Relaxed surfaces of Ti5VC6 (C2/m)

Miller indices refer to the conventional cell with roughly a = 5.2 Å, b = 9.0 Å, c = 5.2 Å, beta = 109.5°. A slab's termination, or an adsorbate's site, needn't be the most stable one. Unless it was free, the lattice is the bulk crystal's, which may come from another functional.

A (131) slab (30 C, 25 Ti and 5 V atoms), relaxed in LDA:
60
Lattice="6.6867 0 0 2.6738 8.0251 0 0 0 23.2159" pbc="T T F"
C 7.352 2.005 7.326
C 4.681 0.666 7.365
Ti 2.678 1.334 7.445
Ti 5.341 2.685 7.449
C 3.354 3.383 7.353
C 5.976 4.696 7.352
C 2.045 6.005 7.351
C 4.673 7.316 7.356
Ti 2.679 8.012 7.448
Ti 1.344 4.02 7.458
Ti 6.677 6.682 7.453
V 4.012 5.35 7.553
C 6.658 0.01 9.48
V 4.688 0.667 9.522
C 2.7 1.33 9.477
Ti 0.67 2.004 9.511
C 5.344 2.647 9.481
Ti 3.338 3.331 9.522
C 8.022 4.012 9.507
Ti 6.03 4.675 9.524
C 4.009 5.349 9.459
Ti 8.679 6.023 9.525
C 6.696 6.712 9.482
Ti 4.679 7.37 9.53
Ti 0 0 11.608
C 4.681 0.668 11.576
Ti 2.676 1.337 11.609
C 7.362 2.031 11.605
Ti 5.346 2.676 11.601
C 3.317 3.352 11.605
V 1.337 4.013 11.608
C 6.043 4.673 11.611
Ti 4.014 5.349 11.615
C 1.999 5.994 11.611
Ti 6.684 6.688 11.607
C 4.68 7.357 11.64
Ti 4.681 0.655 13.686
C 2.665 1.313 13.734
Ti 0.682 2.002 13.691
Ti 3.33 3.35 13.692
C 1.339 4.013 13.709
Ti 6.022 4.695 13.694
C 4.016 5.378 13.735
Ti 8.69 6.021 13.705
C 6.66 6.695 13.739
V 4.672 7.358 13.694
C 2.703 8.016 13.736
C 5.351 2.676 13.757
V 5.349 2.675 15.663
Ti 6.682 0.013 15.768
Ti 2.683 1.343 15.763
Ti 8.017 4.005 15.758
Ti 4.02 5.341 15.767
Ti 6.682 6.691 15.771
C 4.688 0.71 15.86
C 7.316 2.02 15.865
C 3.385 3.329 15.864
C 6.007 4.643 15.863
C 2.008 6.02 15.89
C 4.68 7.36 15.851

A (10-1) slab (30 C, 25 Ti and 5 V atoms), relaxed in LDA:
60
Lattice="5.9805 0 0 0 8.9724 0 0 0 23.2129" pbc="T T F"
C 2.99 0 7.328
C 3.023 3.026 7.35
C 5.954 3.023 7.348
C 3.023 5.947 7.35
C 5.954 5.949 7.348
C 0.006 0 7.369
Ti 1.496 1.501 7.443
Ti 4.491 1.508 7.446
Ti 1.496 7.471 7.443
Ti 4.491 7.465 7.446
Ti 1.499 4.486 7.463
V 4.487 4.486 7.551
V 0 0 9.513
Ti 2.994 0 9.515
C 1.478 1.477 9.475
C 4.509 1.474 9.477
Ti 0.011 2.982 9.522
Ti 2.984 2.976 9.521
C 1.499 4.486 9.511
C 4.486 4.486 9.459
Ti 0.011 5.99 9.522
Ti 2.984 5.997 9.521
C 1.478 7.496 9.475
C 4.509 7.499 9.477
C 0 0 11.577
C 2.994 0 11.636
Ti 1.497 1.489 11.606
Ti 4.487 1.498 11.606
C 0.021 3.008 11.605
C 2.973 3.008 11.607
V 1.497 4.486 11.606
Ti 4.487 4.486 11.606
C 0.021 5.964 11.605
C 2.973 5.964 11.607
Ti 1.497 7.484 11.606
Ti 4.487 7.474 11.606
V 2.993 0 13.7
Ti 5.979 0 13.698
C 1.515 1.477 13.738
C 4.465 1.474 13.736
Ti 0.009 2.976 13.692
Ti 2.983 2.982 13.691
C 1.494 4.486 13.702
Ti 0.009 5.997 13.692
Ti 2.983 5.99 13.691
C 1.515 7.496 13.738
C 4.465 7.499 13.736
C 4.488 4.486 13.754
Ti 1.494 4.486 15.75
V 4.487 4.486 15.662
C 2.987 0 15.844
Ti 1.497 1.501 15.77
Ti 4.483 1.508 15.767
Ti 1.497 7.471 15.77
Ti 4.483 7.465 15.767
C 0.004 0 15.885
C 3.02 3.023 15.865
C 5.951 3.026 15.863
C 3.02 5.949 15.865
C 5.951 5.947 15.863
